Relaxed surfaces of ThPbO4 (P21)

Miller indices refer to the conventional cell with roughly a = 12.6 Å, b = 5.5 Å, c = 10.6 Å, beta = 114.9°. A slab's termination, or an adsorbate's site, needn't be the most stable one. Unless it was free, the lattice is the bulk crystal's, which may come from another functional.

A (001) slab (64 O, 16 Pb and 16 Th atoms), relaxed in r2SCAN+rVV10:
96
Lattice="5.5092 0 0 0 12.5744 0 0 0 34.8257" pbc="T T F"
Pb 4.328 9.496 7.587
O 3.027 5.537 7.674
O 0.125 11.21 8.241
O 4.167 5.394 8.297
O 2.985 11.186 8.308
Pb 1.568 6.768 9.043
Pb 4.287 0.087 9.061
O 0.181 8.549 9.248
O 5.122 1.939 9.413
O 2.906 8.485 9.396
O 2.344 2.791 9.463
Th 1.509 10.429 10.001
Pb 3.96 3.881 10.095
O 0.254 6.151 10.606
O 2.951 5.825 10.68
O 2.872 12.466 10.711
O 0.124 12.157 10.81
Th 1.331 1.635 11.167
Th 4.26 7.863 11.243
O 5.327 3.621 11.711
O 2.863 9.844 11.85
O 0.109 9.636 11.899
O 2.594 3.333 12.13
Th 1.429 5.337 12.498
Th 4.249 11.627 12.652
O 5.496 1.182 13.057
O 2.842 7.296 13.068
O 0.075 7.137 13.194
O 2.756 0.762 13.341
Th 1.502 9.133 13.749
Th 4.031 2.812 13.845
O 0.564 11.262 14.119
O 2.817 4.866 14.337
O 0.073 4.501 14.461
O 3.305 10.485 14.478
Pb 1.248 0.537 14.886
Th 4.239 6.538 15.015
O 2.276 2.425 15.45
O 0.001 8.677 15.576
O 5.023 1.591 15.695
O 2.724 8.126 15.824
Pb 1.514 4.263 16.168
Pb 3.959 9.953 16.405
O 0.509 6.168 16.542
O 2.291 12.419 16.626
O 3.273 5.305 16.911
O 5.055 11.651 17.011
Pb 3.97 0.984 17.415
Pb 1.215 7.954 17.411
O 2.3 9.862 17.815
O 0.518 3.633 17.915
O 5.045 9.094 18.199
O 3.264 2.77 18.284
Pb 1.204 11.56 18.421
Pb 4.269 4.675 18.658
O 5.478 0.812 19.002
O 2.268 7.347 19.13
O 2.756 0.262 19.25
O 5.031 6.513 19.375
Th 1.484 2.4 19.811
Pb 4.002 8.401 19.94
O 0.55 11.028 20.347
O 2.827 4.437 20.364
O 0.063 4.072 20.488
O 3.319 10.251 20.706
Th 1.276 6.127 20.981
Th 4.257 12.38 21.076
O 0.002 8.176 21.485
O 2.83 1.802 21.631
O 0.088 1.642 21.758
O 2.742 7.756 21.769
Th 1.494 9.886 22.173
Th 4.184 3.602 22.327
O 5.348 5.605 22.695
O 2.863 11.877 22.926
O 0.109 11.669 22.976
O 2.573 5.318 23.114
Th 1.505 1.075 23.583
Th 4.086 7.304 23.658
O 2.879 9.355 24.016
O 0.196 3.114 24.146
O 0.117 9.047 24.115
O 3.008 2.788 24.22
Pb 1.205 5.058 24.731
Th 4.264 11.083 24.825
O 0.152 0.453 25.43
O 5.098 6.148 25.363
O 2.367 7 25.413
O 2.935 0.389 25.578
Pb 4.322 2.171 25.783
Pb 1.533 8.851 25.765
O 1.412 3.544 26.529
O 0.231 10.326 26.517
O 2.88 10.303 26.585
O 0.272 3.402 27.151
Pb 1.573 12.017 27.239

A (100) slab (32 O, 8 Pb and 8 Th atoms), relaxed in r2SCAN+rVV10 with the first 16 atoms held:
48
Lattice="5.5092 0 0 0 10.605 0 0 0 26.6262" pbc="T T F"
Pb 1.244 1.394 11.531
Th 1.499 6.581 11.924
Th 4.242 9.389 11.977
Pb 3.973 3.841 12.242
O 2.229 2.722 12.836
O 0.541 10.574 12.892
O 5.497 5.171 13.017
O 2.846 7.948 13.211
O 0.095 7.936 13.482
O 2.753 5.184 13.65
O 3.283 10.575 13.764
O 4.978 2.735 13.854
Pb 1.206 3.902 14.414
Th 1.499 9.338 14.685
Th 4.254 6.579 14.829
Pb 3.961 1.411 15.1
O 5.364 2.966 8.044
O 2.833 5.366 7.98
O 2.711 10.523 7.969
O 5.34 7.676 8.115
Pb 1.358 4.146 8.745
Th 3.954 1.407 8.983
Th 1.385 9.101 9.034
Pb 4.193 6.423 9.273
O 5.471 0.033 9.946
O 2.241 2.619 9.918
O 0.385 5.394 10.104
O 2.923 7.881 10.275
O 2.712 0.062 10.723
O 0.242 8.09 10.824
O 3.2 5.269 10.894
O 4.924 2.41 11.02
O 2.247 2.575 15.701
O 0.576 5.429 15.702
O 5.449 0.067 15.817
O 2.855 7.985 16.001
O 0.083 7.962 16.49
O 2.704 0.106 16.589
O 5.099 2.64 16.655
O 3.27 5.357 16.668
Pb 1.256 1.484 17.421
Th 1.555 6.542 17.565
Th 4.173 9.329 17.659
Pb 4.097 3.923 17.975
O 0.147 0.19 18.581
O 2.528 2.749 18.639
O 0.053 5.148 18.66
O 2.84 7.942 18.703

A (001) slab (96 O, 24 Pb and 24 Th atoms), relaxed in r2SCAN+rVV10 with the first 60 atoms held:
144
Lattice="5.5092 0 0 0 12.5744 0 0 0 44.443" pbc="T T F"
Pb 3.961 9.921 16.428
O 0.519 6.195 16.582
O 2.229 12.526 16.663
O 3.278 5.27 16.912
O 4.978 11.608 17.104
Pb 3.973 0.962 17.427
Pb 1.218 7.976 17.398
O 2.224 9.905 17.722
O 0.523 3.669 17.913
O 3.273 2.744 18.244
O 4.984 8.987 18.163
Pb 1.206 11.592 18.398
Pb 4.268 4.64 18.652
O 5.497 0.82 18.96
O 2.234 7.387 19.116
O 2.753 0.251 19.239
O 4.978 6.458 19.436
Th 1.499 2.405 19.778
Pb 3.999 8.363 19.917
O 2.823 4.424 20.27
O 0.529 10.988 20.268
O 0.071 4.049 20.51
O 3.296 10.197 20.635
Th 1.297 6.088 20.923
Th 4.254 12.345 21.001
O 5.471 8.168 21.474
O 2.846 1.814 21.561
O 0.095 1.563 21.663
O 2.707 7.744 21.711
Th 1.487 9.867 22.096
Th 4.242 3.541 22.347
O 5.462 5.664 22.732
O 2.85 11.845 22.78
O 0.091 11.593 22.883
O 2.716 5.24 22.969
Th 1.499 1.063 23.442
Th 4.052 7.32 23.521
O 0.541 3.21 23.808
O 2.825 9.359 23.933
O 3.283 2.42 24.175
O 0.069 8.984 24.173
Pb 1.244 5.044 24.526
Th 4.254 11.003 24.665
O 2.223 6.949 25.007
O 5.507 0.582 25.204
O 4.989 6.021 25.327
O 2.742 0.013 25.483
Pb 1.513 8.767 25.791
Pb 3.961 1.815 26.045
O 0.519 10.664 26.199
O 2.229 4.421 26.28
O 3.278 9.739 26.53
O 4.978 3.503 26.721
Pb 3.973 5.431 27.045
Pb 1.218 12.446 27.016
O 2.224 1.8 27.339
O 0.523 8.138 27.531
O 4.984 0.882 27.78
O 3.273 7.213 27.861
Pb 1.206 3.487 28.015
Pb 4.339 9.511 7.588
O 3.037 5.55 7.675
O 0.137 11.225 8.242
O 4.176 5.407 8.295
O 2.995 11.199 8.308
Pb 1.579 6.787 9.041
Pb 4.297 0.099 9.063
O 0.192 8.566 9.25
O 5.131 1.952 9.412
O 2.918 8.503 9.4
O 2.354 2.805 9.459
Th 1.52 10.446 10.004
Pb 3.97 3.893 10.094
O 0.267 6.169 10.603
O 2.964 5.841 10.677
O 2.879 12.479 10.709
O 0.131 12.169 10.814
Th 1.34 1.649 11.162
Th 4.274 7.879 11.245
O 5.34 3.639 11.711
O 0.121 9.651 11.907
O 2.876 9.863 11.857
O 2.607 3.348 12.125
Th 1.444 5.354 12.491
Th 4.257 11.639 12.663
O 5.498 1.199 13.047
O 2.857 7.314 13.066
O 0.089 7.146 13.194
O 2.761 0.776 13.328
Th 4.035 2.826 13.845
Th 1.518 9.15 13.752
O 0.567 11.278 14.133
O 2.828 4.89 14.33
O 0.077 4.525 14.466
O 3.306 10.507 14.506
Pb 1.248 0.565 14.866
Th 4.257 6.544 15.015
O 2.24 2.462 15.391
O 0.013 8.685 15.56
O 4.99 1.559 15.681
O 2.736 8.115 15.821
Pb 1.515 4.288 16.159
Pb 4.27 9.12 28.284
O 5.49 5.293 28.622
O 2.235 11.848 28.762
O 2.767 4.723 28.883
O 4.994 10.945 29.052
Th 1.502 6.864 29.428
Pb 4.002 0.268 29.577
O 0.552 2.9 29.937
O 2.832 8.882 29.977
O 0.073 8.518 30.114
O 3.322 2.13 30.311
Th 1.28 10.582 30.598
Th 4.272 4.257 30.691
O 0.006 0.057 31.115
O 2.844 6.261 31.249
O 0.103 6.094 31.377
O 2.744 12.208 31.396
Th 1.502 1.769 31.78
Th 4.198 8.053 31.952
O 5.362 10.06 32.318
O 2.876 3.757 32.536
O 0.121 3.545 32.586
O 2.585 9.769 32.732
Th 1.519 5.529 33.198
Th 4.095 11.758 33.281
O 2.885 1.239 33.629
O 0.124 0.929 33.734
O 3.021 7.239 33.84
O 0.209 7.566 33.766
Pb 1.216 9.515 34.349
Th 4.274 2.961 34.439
O 0.163 4.905 35.043
O 5.108 10.602 34.984
O 2.376 11.456 35.031
O 2.947 4.841 35.193
Pb 1.542 0.734 35.38
Pb 4.334 6.621 35.402
O 0.24 2.208 36.135
O 1.422 8 36.148
O 2.891 2.183 36.201
O 0.282 7.858 36.768
Pb 1.584 3.896 36.855
